Relaxed structures: Fm-3m SrF2(111) on P42/nmc Zn3P2(101)

8 cells of SrF2(111) on 1 of Zn3P2(101), with [10-1] along [010]; the film is strained by −2.1% and −2.1% in the plane and +2.0% along its normal. The learned potential PET-MAD placed the film on the substrate, for up to three pairs of terminations. DFT then relaxed up to 6 Å on each side of the interface, with the rest of the substrate held and the rest of the film rigid, and the same atoms of each slab alone.

The interface (96 F, 64 P, 48 Sr and 96 Zn atoms), relaxed in r2SCAN+rVV10:
304
Lattice="7.9961 0 0 0 13.848 0 0 0 60.48" pbc="T T F"
Zn 3.99 0.078 7.862
Zn 2.076 3.5 8.077
Zn 5.915 3.505 8.089
Zn 7.989 7.026 8.206
Zn 2.036 10.293 8.229
Zn 5.957 10.292 8.227
P 3.995 2.299 8.287
P 7.993 2.301 8.261
Zn 3.992 6.855 8.278
P 2.079 12.667 8.341
P 5.908 12.666 8.329
P 1.933 5.781 8.406
P 6.049 5.785 8.409
P 3.997 9.169 8.441
P 7.995 9.306 8.419
Zn 7.989 12.013 9.4
Zn 1.447 0.809 9.494
Zn 6.541 0.803 9.49
Zn 0.007 4.313 9.537
Zn 3.998 11.918 9.612
Zn 4 2.48 10.658
Zn 2.255 5.923 10.771
Zn 5.741 5.92 10.775
Zn 3.998 8.908 10.789
Zn 7.994 9.009 10.753
P 2.04 1.19 11.742
P 5.956 1.19 11.741
P 3.993 4.599 11.688
P 0 11.59 11.712
P 7.993 4.655 11.774
P 1.964 8.093 11.772
P 6.028 8.093 11.772
P 3.998 11.498 11.867
Zn 0.001 0.025 12.286
Zn 3.998 13.799 12.306
Zn 1.973 10.582 12.408
Zn 6.023 10.582 12.408
Zn 1.739 3.373 12.609
Zn 6.257 3.373 12.609
Zn 0 6.738 12.709
Zn 3.998 4.797 14.019
Zn 2.259 8.162 14.119
Zn 5.737 8.162 14.119
Zn 2.025 0.953 14.32
Zn 5.971 0.953 14.32
Zn 3.998 11.52 14.513
Zn 0 11.601 14.454
P 0 0.041 14.966
P 2.03 3.442 14.971
P 5.967 3.442 14.971
P 0 6.89 15.018
P 3.998 6.879 15.027
P 1.969 10.366 14.971
P 6.028 10.366 14.971
P 3.998 13.814 15.018
Zn 0 2.626 15.906
Zn 1.738 5.599 15.932
Zn 6.259 5.599 15.932
Zn 0 9.017 15.931
Zn 3.998 2.542 15.963
Zn 3.998 7.135 17.325
Zn 2.261 10.553 17.325
Zn 5.736 10.553 17.325
Zn 0 13.609 17.294
Zn 3.998 13.526 17.35
P 0 2.337 18.238
P 0 9.273 18.23
P 3.998 9.261 18.238
P 3.998 2.263 18.291
P 2.03 5.786 18.285
P 5.967 5.786 18.285
P 1.969 12.71 18.285
P 6.028 12.71 18.285
Zn 0 4.632 18.744
Zn 3.998 4.551 18.803
Zn 1.973 1.351 18.936
Zn 6.023 1.351 18.936
Zn 1.739 7.99 19.138
Zn 6.257 7.99 19.138
Zn 0 11.355 19.238
Zn 3.998 9.414 20.547
Zn 2.259 12.779 20.647
Zn 5.737 12.779 20.647
Zn 2.025 5.57 20.849
Zn 5.971 5.57 20.849
Zn 3.998 2.289 21.042
Zn 0 2.37 20.982
P 1.969 1.135 21.5
P 6.028 1.135 21.5
P 3.998 4.583 21.547
P 0 4.658 21.494
P 2.03 8.059 21.5
P 5.967 8.059 21.5
P 0 11.508 21.547
P 3.998 11.496 21.555
Zn 0 7.243 22.435
Zn 3.998 7.16 22.492
Zn 1.738 10.216 22.46
Zn 6.259 10.216 22.46
Zn 0 13.634 22.46
Zn 0 4.378 23.822
Zn 2.261 1.322 23.853
Zn 5.736 1.322 23.853
Zn 3.998 4.295 23.879
Zn 3.998 11.752 23.854
P 0 0.042 24.758
P 3.998 0.03 24.767
P 1.969 3.479 24.814
P 6.028 3.479 24.814
P 3.998 6.88 24.819
P 0 6.955 24.767
P 2.03 10.403 24.814
P 5.967 10.403 24.814
Zn 0 9.249 25.272
Zn 3.998 9.168 25.331
Zn 1.973 5.968 25.465
Zn 6.023 5.968 25.465
Zn 1.739 12.607 25.666
Zn 6.257 12.607 25.666
Zn 0 2.124 25.766
Zn 3.998 0.183 27.076
Zn 2.259 3.548 27.176
Zn 5.737 3.548 27.176
Zn 2.043 10.236 27.404
Zn 5.954 10.236 27.402
Zn 3.999 6.933 27.47
Zn 0 6.998 27.518
P 1.973 5.752 28.041
P 6.024 5.751 28.042
P 0 9.3 27.952
P 2.018 12.696 28.027
P 5.981 12.697 28.027
P 0.001 2.314 28.081
P 3.999 2.27 28.051
P 3.999 9.203 28.086
Zn 1.72 1.002 29.032
Zn 6.272 1.006 29.03
Zn 0.003 4.442 29.034
Zn 4 11.844 29.046
Zn 0.001 11.883 29.028
Zn 0.001 8.908 30.229
Zn 3.996 2.585 30.311
Zn 2.517 6.098 30.305
Zn 5.49 6.094 30.309
Zn 4.001 8.886 30.411
P 2.036 1.145 31.371
P 5.964 1.146 31.37
P 0.001 4.633 31.373
P 1.953 8.102 31.425
P 6.047 8.101 31.426
P 4.001 11.498 31.354
P 0.003 11.577 31.352
P 3.999 4.646 31.492
Zn 0.001 0.032 31.732
Zn 4.001 13.792 31.749
Zn 1.905 3.423 31.821
Zn 6.092 3.423 31.82
Zn 1.98 10.496 31.763
Zn 6.023 10.496 31.763
Zn 0.004 6.844 31.94
F 0.004 0.008 33.954
F 1.991 3.456 33.969
F 6.012 3.456 33.969
F 0.004 6.903 34.023
F 2.003 10.397 33.957
F 6.002 10.398 33.957
F 4.002 13.842 33.973
F 4.002 6.936 34.146
Sr 2.008 1.147 34.793
Sr 5.996 1.147 34.792
Sr 0.004 4.599 34.847
Sr 4.002 4.659 34.782
Sr 2.035 8.075 34.783
Sr 5.969 8.075 34.784
Sr 0.004 11.538 34.786
Sr 4.003 11.543 34.791
F 0.004 2.291 35.672
F 4.002 2.312 35.654
F 1.976 5.751 35.689
F 6.029 5.751 35.689
F 0.005 9.239 35.656
F 4.003 9.281 35.686
F 1.999 12.694 35.662
F 6.006 12.694 35.662
F 2.006 1.154 37.297
F 6 1.154 37.297
F 0.005 4.602 37.326
F 4.003 4.619 37.307
F 2.008 8.081 37.304
F 5.999 8.081 37.305
F 0.005 11.546 37.296
F 4.003 11.557 37.302
Sr 0.005 2.304 38.189
Sr 4.003 2.315 38.175
Sr 2.006 5.775 38.184
Sr 6 5.775 38.184
Sr 0.005 9.231 38.168
Sr 4.003 9.236 38.18
Sr 2.004 12.694 38.181
Sr 6.002 12.694 38.181
F 0.006 0.002 39.048
F 4.003 0.002 39.048
F 2.005 3.464 39.048
F 6.003 3.464 39.048
F 0.006 6.926 39.048
F 4.003 6.926 39.048
F 2.005 10.388 39.048
F 6.003 10.388 39.048
F 0.006 2.313 40.703
F 4.004 2.313 40.703
F 2.005 5.775 40.703
F 6.003 5.775 40.703
F 0.006 9.237 40.703
F 4.004 9.237 40.703
F 2.005 12.699 40.703
F 6.003 12.699 40.703
Sr 0.006 0.004 41.576
Sr 4.004 0.004 41.576
Sr 2.005 3.466 41.576
Sr 6.003 3.466 41.576
Sr 0.006 6.928 41.576
Sr 4.004 6.928 41.576
Sr 2.005 10.39 41.576
Sr 6.003 10.39 41.576
F 2.005 1.156 42.448
F 6.003 1.156 42.448
F 0.006 4.618 42.448
F 4.003 4.618 42.448
F 2.005 8.08 42.448
F 6.003 8.08 42.448
F 0.006 11.542 42.448
F 4.003 11.542 42.448
F 0.006 0.005 44.103
F 4.004 0.005 44.103
F 2.005 3.467 44.103
F 6.003 3.467 44.103
F 0.006 6.929 44.103
F 4.004 6.929 44.103
F 2.005 10.391 44.103
F 6.003 10.391 44.103
Sr 2.005 1.158 44.975
Sr 6.003 1.158 44.975
Sr 0.006 4.62 44.975
Sr 4.004 4.62 44.975
Sr 2.005 8.082 44.975
Sr 6.003 8.082 44.975
Sr 0.006 11.544 44.975
Sr 4.004 11.544 44.975
F 0.006 2.31 45.848
F 4.003 2.31 45.848
F 2.005 5.772 45.848
F 6.003 5.772 45.848
F 0.006 9.234 45.848
F 4.003 9.234 45.848
F 2.005 12.696 45.848
F 6.003 12.696 45.848
F 2.005 1.159 47.502
F 6.003 1.159 47.502
F 0.006 4.621 47.502
F 4.004 4.621 47.502
F 2.005 8.083 47.502
F 6.003 8.083 47.502
F 0.006 11.545 47.502
F 4.004 11.545 47.502
Sr 0.001 2.312 48.378
Sr 3.999 2.312 48.378
Sr 2 5.774 48.378
Sr 5.998 5.774 48.378
Sr 0.001 9.236 48.378
Sr 3.999 9.236 48.378
Sr 2 12.698 48.378
Sr 5.998 12.698 48.378
F 0.007 0.003 49.256
F 4.005 0.003 49.256
F 2.006 3.465 49.256
F 6.004 3.465 49.256
F 0.007 6.927 49.256
F 4.005 6.927 49.256
F 2.006 10.389 49.256
F 6.004 10.389 49.256
F 0.006 2.308 50.879
F 4.005 2.308 50.879
F 2.006 5.77 50.879
F 6.004 5.77 50.879
F 0.006 9.232 50.879
F 4.005 9.232 50.879
F 2.006 12.694 50.879
F 6.004 12.694 50.879
Sr 2.005 3.46 51.763
Sr 6.003 3.46 51.763
Sr 0.006 6.922 51.763
Sr 4.003 6.922 51.763
Sr 2.005 10.384 51.763
Sr 6.003 10.384 51.763
Sr 0.006 13.846 51.763
Sr 4.003 13.846 51.763
F 2.007 1.154 52.629
F 6.005 1.154 52.629
F 0.008 4.616 52.629
F 4.006 4.616 52.629
F 2.007 8.078 52.629
F 6.005 8.078 52.629
F 0.008 11.54 52.629
F 4.006 11.54 52.629

The strained slab of Fm-3m SrF2(111) alone (96 F and 48 Sr atoms), relaxed in r2SCAN+rVV10:
144
Lattice="7.9961 0 0 0 13.848 0 0 0 32" pbc="T T F"
F 0.011 0.009 6.648
F 4.009 0.009 6.649
F 2.01 3.47 6.649
F 6.008 3.47 6.648
F 4.009 6.933 6.649
F 2.01 10.394 6.649
F 6.008 10.395 6.649
F 0.011 6.933 6.651
Sr 2.008 1.161 7.514
Sr 6.007 1.16 7.513
Sr 0.009 4.622 7.516
Sr 4.007 4.623 7.514
Sr 2.008 8.085 7.515
Sr 6.006 8.085 7.514
Sr 0.009 11.546 7.514
Sr 4.008 11.547 7.515
F 0.01 2.314 8.396
F 4.01 2.314 8.396
F 2.01 5.776 8.397
F 6.008 5.776 8.396
F 0.01 9.239 8.397
F 4.009 9.238 8.397
F 2.009 12.7 8.396
F 6.009 12.7 8.396
F 2.009 1.162 10.017
F 6.008 1.162 10.018
F 0.01 4.625 10.018
F 4.008 4.624 10.018
F 2.009 8.087 10.018
F 6.008 8.086 10.018
F 0.01 11.549 10.018
F 4.008 11.549 10.018
Sr 0.009 2.315 10.896
Sr 4.007 2.315 10.895
Sr 2.007 5.777 10.897
Sr 6.005 5.777 10.896
Sr 0.008 9.239 10.895
Sr 4.007 9.239 10.896
Sr 2.007 12.7 10.896
Sr 6.005 12.702 10.897
F 0.009 0.006 11.771
F 4.007 0.006 11.771
F 2.008 3.468 11.771
F 6.006 3.468 11.771
F 0.009 6.931 11.771
F 4.007 6.931 11.771
F 2.008 10.393 11.771
F 6.006 10.393 11.771
F 0.009 2.317 13.425
F 4.007 2.317 13.425
F 2.008 5.779 13.425
F 6.006 5.779 13.425
F 0.009 9.241 13.425
F 4.007 9.241 13.425
F 2.008 12.703 13.425
F 6.006 12.703 13.425
Sr 0.009 0.008 14.299
Sr 4.007 0.008 14.299
Sr 2.008 3.47 14.299
Sr 6.006 3.47 14.299
Sr 0.009 6.932 14.299
Sr 4.007 6.932 14.299
Sr 2.008 10.394 14.299
Sr 6.006 10.394 14.299
F 2.008 1.161 15.171
F 6.006 1.161 15.171
F 0.009 4.622 15.171
F 4.007 4.622 15.171
F 2.008 8.085 15.171
F 6.006 8.085 15.171
F 0.009 11.547 15.171
F 4.007 11.547 15.171
F 0.009 0.009 16.825
F 4.007 0.009 16.825
F 2.008 3.471 16.825
F 6.006 3.471 16.825
F 0.009 6.933 16.825
F 4.007 6.933 16.825
F 2.008 10.395 16.825
F 6.006 10.395 16.825
Sr 2.008 1.162 17.698
Sr 6.006 1.162 17.698
Sr 0.009 4.624 17.698
Sr 4.007 4.624 17.698
Sr 2.008 8.086 17.698
Sr 6.006 8.086 17.698
Sr 0.009 11.548 17.698
Sr 4.007 11.548 17.698
F 0.009 2.314 18.57
F 4.007 2.314 18.57
F 2.008 5.777 18.57
F 6.006 5.777 18.57
F 0.009 9.239 18.57
F 4.007 9.239 18.57
F 2.008 12.701 18.57
F 6.006 12.701 18.57
F 2.008 1.163 20.225
F 6.006 1.163 20.225
F 0.009 4.625 20.225
F 4.007 4.625 20.225
F 2.008 8.087 20.225
F 6.006 8.087 20.225
F 0.009 11.549 20.225
F 4.007 11.549 20.225
Sr 0.004 2.316 21.1
Sr 4.003 2.316 21.1
Sr 2.003 5.778 21.1
Sr 6.002 5.778 21.1
Sr 0.004 9.24 21.1
Sr 4.003 9.24 21.1
Sr 2.003 12.702 21.1
Sr 6.002 12.702 21.1
F 0.011 0.007 21.979
F 4.009 0.007 21.979
F 2.01 3.469 21.979
F 6.008 3.469 21.979
F 0.011 6.932 21.979
F 4.009 6.932 21.979
F 2.01 10.393 21.979
F 6.008 10.393 21.979
F 0.01 2.313 23.602
F 4.008 2.313 23.602
F 2.009 5.775 23.602
F 6.007 5.775 23.602
F 0.01 9.237 23.602
F 4.008 9.237 23.602
F 2.009 12.699 23.602
F 6.007 12.699 23.602
Sr 0.009 0.003 24.485
Sr 4.007 0.003 24.485
Sr 2.008 3.465 24.485
Sr 6.006 3.465 24.485
Sr 0.009 6.927 24.485
Sr 4.007 6.927 24.485
Sr 2.008 10.389 24.485
Sr 6.006 10.389 24.485
F 2.011 1.158 25.352
F 6.009 1.158 25.352
F 0.011 4.62 25.352
F 4.01 4.62 25.352
F 2.011 8.082 25.352
F 6.009 8.082 25.352
F 0.011 11.544 25.352
F 4.01 11.544 25.352

The interface (96 F, 64 P, 48 Sr and 96 Zn atoms), relaxed in r2SCAN+rVV10:
304
Lattice="7.9961 0 0 0 13.848 0 0 0 60.48" pbc="T T F"
Zn 3.99 2.341 7.84
Zn 7.989 0.063 8.04
Zn 2.095 5.818 7.966
Zn 5.899 5.82 7.979
Zn 7.99 9.309 7.989
P 7.994 4.665 8.144
P 3.995 4.592 8.185
Zn 3.993 9.12 8.173
P 1.929 8.082 8.343
P 6.055 8.087 8.348
P 3.996 11.482 8.332
P 2.009 1.184 8.413
P 5.972 1.184 8.411
P 7.995 11.6 8.39
Zn 3.988 13.731 8.953
Zn 1.484 3.262 9.41
Zn 6.51 3.259 9.406
Zn 2.007 11.125 9.408
Zn 5.986 11.123 9.407
Zn 0.009 6.584 9.521
Zn 4.001 4.733 10.589
Zn 1.996 0.828 10.843
Zn 5.997 0.828 10.84
Zn 5.741 8.148 10.757
Zn 2.256 8.154 10.752
Zn 7.988 11.659 11.133
Zn 3.994 11.535 11.27
P 7.994 0.072 11.69
P 2.037 3.471 11.669
P 5.958 3.473 11.669
P 3.991 6.839 11.653
P 1.956 10.328 11.68
P 6.027 10.327 11.68
P 3.997 13.847 11.706
P 7.992 6.903 11.757
Zn 3.998 2.542 12.646
Zn 0 2.626 12.589
Zn 1.738 5.599 12.615
Zn 6.259 5.599 12.615
Zn 0 9.017 12.614
Zn 3.998 7.135 14.008
Zn 2.261 10.553 14.008
Zn 5.736 10.553 14.008
Zn 3.998 13.526 14.033
Zn 0 13.609 13.976
P 0 2.337 14.921
P 0 9.273 14.913
P 3.998 9.261 14.921
P 3.998 2.263 14.974
P 2.03 5.786 14.968
P 5.967 5.786 14.968
P 1.969 12.71 14.968
P 6.028 12.71 14.968
Zn 0 4.632 15.426
Zn 3.998 4.551 15.486
Zn 1.973 1.351 15.619
Zn 6.023 1.351 15.619
Zn 1.739 7.99 15.821
Zn 6.257 7.99 15.821
Zn 0 11.355 15.921
Zn 3.998 9.414 17.23
Zn 2.259 12.779 17.33
Zn 5.737 12.779 17.33
Zn 2.025 5.57 17.532
Zn 5.971 5.57 17.532
Zn 3.998 2.289 17.724
Zn 0 2.37 17.665
P 1.969 1.135 18.183
P 6.028 1.135 18.183
P 3.998 4.583 18.23
P 0 4.658 18.177
P 2.03 8.059 18.183
P 5.967 8.059 18.183
P 0 11.508 18.23
P 3.998 11.496 18.238
Zn 0 7.243 19.118
Zn 1.738 10.216 19.143
Zn 6.259 10.216 19.143
Zn 0 13.634 19.143
Zn 3.998 7.16 19.174
Zn 2.261 1.322 20.536
Zn 5.736 1.322 20.536
Zn 0 4.378 20.505
Zn 3.998 11.752 20.537
Zn 3.998 4.295 20.562
P 0 0.042 21.441
P 3.998 0.03 21.45
P 0 6.955 21.45
P 1.969 3.479 21.497
P 6.028 3.479 21.497
P 3.998 6.88 21.502
P 2.03 10.403 21.497
P 5.967 10.403 21.497
Zn 0 9.249 21.955
Zn 3.998 9.168 22.014
Zn 1.973 5.968 22.148
Zn 6.023 5.968 22.148
Zn 1.739 12.607 22.349
Zn 6.257 12.607 22.349
Zn 0 2.124 22.449
Zn 3.998 0.183 23.759
Zn 2.259 3.548 23.859
Zn 5.737 3.548 23.859
Zn 2.025 10.187 24.06
Zn 5.971 10.187 24.06
Zn 0 6.987 24.193
Zn 3.998 6.906 24.253
P 1.969 5.752 24.711
P 6.028 5.752 24.711
P 0 9.275 24.706
P 2.03 12.676 24.711
P 5.967 12.676 24.711
P 0 2.276 24.758
P 3.998 2.265 24.766
P 3.998 9.2 24.758
Zn 0 11.86 25.646
Zn 1.738 0.985 25.671
Zn 6.259 0.985 25.671
Zn 0 4.403 25.671
Zn 3.998 11.777 25.703
Zn 0 8.995 27.033
Zn 3.998 2.521 27.065
Zn 2.261 5.939 27.065
Zn 5.736 5.939 27.065
Zn 3.998 8.912 27.09
P 2.026 1.203 28.007
P 5.974 1.203 28.006
P 3.999 4.635 27.967
P 0.001 4.671 28.004
P 1.971 8.074 28.005
P 6.026 8.074 28.005
P 4 11.485 28.002
P 0.002 11.552 27.973
Zn 0.002 13.846 28.444
Zn 4.001 13.749 28.543
Zn 1.737 3.377 28.92
Zn 6.259 3.378 28.917
Zn 1.993 10.764 28.87
Zn 6.007 10.762 28.87
Zn 0.003 6.784 29.003
Zn 4.001 4.93 30.228
Zn 2.015 0.487 30.329
Zn 5.995 0.491 30.329
Zn 2.462 8.271 30.279
Zn 5.543 8.269 30.281
Zn 0 11.62 30.849
P 0.007 0.034 31.342
P 2.037 3.452 31.307
P 5.962 3.451 31.306
P 1.991 10.359 31.295
P 6.009 10.358 31.296
P 4.005 13.808 31.346
P 0.002 6.92 31.366
P 4.001 6.918 31.493
Zn 3.999 11.498 31.532
Zn 3.999 2.29 31.835
Zn 0.002 2.405 31.763
Zn 1.909 5.716 31.832
Zn 6.092 5.715 31.832
Zn 0.003 9.144 31.921
F 0.006 2.334 33.909
F 4.005 2.316 33.963
F 1.99 5.753 33.967
F 6.019 5.752 33.967
F 0.007 9.229 33.98
F 4.005 9.264 34.099
F 2.025 12.676 34.065
F 5.988 12.676 34.066
Sr 0.008 13.793 34.732
Sr 2.006 3.45 34.828
Sr 6.003 3.45 34.829
Sr 4.005 6.981 34.783
Sr 2.036 10.41 34.81
Sr 5.975 10.41 34.811
Sr 4.006 13.813 34.783
Sr 0.006 6.918 34.851
F 1.993 1.177 35.66
F 6.019 1.177 35.661
F 0.007 4.603 35.674
F 4.005 4.626 35.653
F 1.978 8.059 35.681
F 6.032 8.059 35.681
F 0.008 11.506 35.691
F 4.006 11.55 35.731
F 4.007 0.013 37.312
F 2.009 3.469 37.314
F 6.003 3.469 37.314
F 0.008 6.907 37.329
F 4.006 6.926 37.308
F 2.011 10.376 37.328
F 6.002 10.376 37.328
F 0.009 13.844 37.296
Sr 2.004 1.143 38.179
Sr 6.009 1.143 38.18
Sr 0.008 4.609 38.209
Sr 4.006 4.62 38.193
Sr 2.01 8.081 38.196
Sr 6.003 8.081 38.196
Sr 0.008 11.539 38.182
Sr 4.006 11.543 38.198
F 0.009 2.306 39.062
F 4.007 2.306 39.062
F 2.008 5.768 39.062
F 6.006 5.768 39.062
F 0.009 9.23 39.062
F 4.007 9.23 39.062
F 2.008 12.692 39.062
F 6.006 12.692 39.062
F 2.008 1.154 40.717
F 6.006 1.154 40.717
F 0.009 4.616 40.717
F 4.007 4.616 40.717
F 2.008 8.078 40.717
F 6.006 8.078 40.717
F 0.009 11.54 40.717
F 4.007 11.54 40.717
Sr 0.009 2.308 41.59
Sr 4.007 2.308 41.59
Sr 2.008 5.77 41.59
Sr 6.006 5.77 41.59
Sr 0.009 9.232 41.59
Sr 4.007 9.232 41.59
Sr 2.008 12.694 41.59
Sr 6.006 12.694 41.59
F 2.008 3.46 42.462
F 6.006 3.46 42.462
F 0.009 6.922 42.462
F 4.007 6.922 42.462
F 2.008 10.384 42.462
F 6.006 10.384 42.462
F 0.009 13.846 42.462
F 4.007 13.846 42.462
F 0.009 2.308 44.116
F 4.007 2.308 44.116
F 2.008 5.77 44.116
F 6.006 5.77 44.116
F 0.009 9.233 44.116
F 4.007 9.233 44.116
F 2.008 12.694 44.116
F 6.006 12.694 44.116
Sr 0.009 -0.001 44.989
Sr 4.007 -0.001 44.989
Sr 2.008 3.462 44.989
Sr 6.006 3.462 44.989
Sr 0.009 6.924 44.989
Sr 4.007 6.924 44.989
Sr 2.008 10.386 44.989
Sr 6.006 10.386 44.989
F 2.008 1.152 45.861
F 6.006 1.152 45.861
F 0.009 4.614 45.861
F 4.007 4.614 45.861
F 2.008 8.076 45.861
F 6.006 8.076 45.861
F 0.009 11.538 45.861
F 4.007 11.538 45.861
F 0.009 0 47.516
F 4.007 0 47.516
F 2.008 3.462 47.516
F 6.006 3.462 47.516
F 0.009 6.924 47.516
F 4.007 6.924 47.516
F 2.008 10.386 47.516
F 6.006 10.386 47.516
Sr 2.003 1.153 48.391
Sr 6.001 1.153 48.391
Sr 0.004 4.615 48.391
Sr 4.002 4.615 48.391
Sr 2.003 8.077 48.391
Sr 6.001 8.077 48.391
Sr 0.004 11.539 48.391
Sr 4.002 11.539 48.391
F 0.01 2.307 49.27
F 4.008 2.307 49.27
F 2.009 5.769 49.27
F 6.007 5.769 49.27
F 0.01 9.231 49.27
F 4.008 9.231 49.27
F 2.009 12.693 49.27
F 6.007 12.693 49.27
F 2.009 1.15 50.893
F 6.007 1.15 50.893
F 0.01 4.612 50.893
F 4.008 4.612 50.893
F 2.009 8.074 50.893
F 6.007 8.074 50.893
F 0.01 11.536 50.893
F 4.008 11.536 50.893
Sr 0.009 2.302 51.776
Sr 4.007 2.302 51.776
Sr 2.008 5.764 51.776
Sr 6.006 5.764 51.776
Sr 0.009 9.226 51.776
Sr 4.007 9.226 51.776
Sr 2.008 12.688 51.776
Sr 6.006 12.688 51.776
F 2.01 3.458 52.643
F 6.008 3.458 52.643
F 0.011 6.92 52.643
F 4.009 6.92 52.643
F 2.01 10.382 52.643
F 6.008 10.382 52.643
F 0.011 13.844 52.643
F 4.009 13.844 52.643
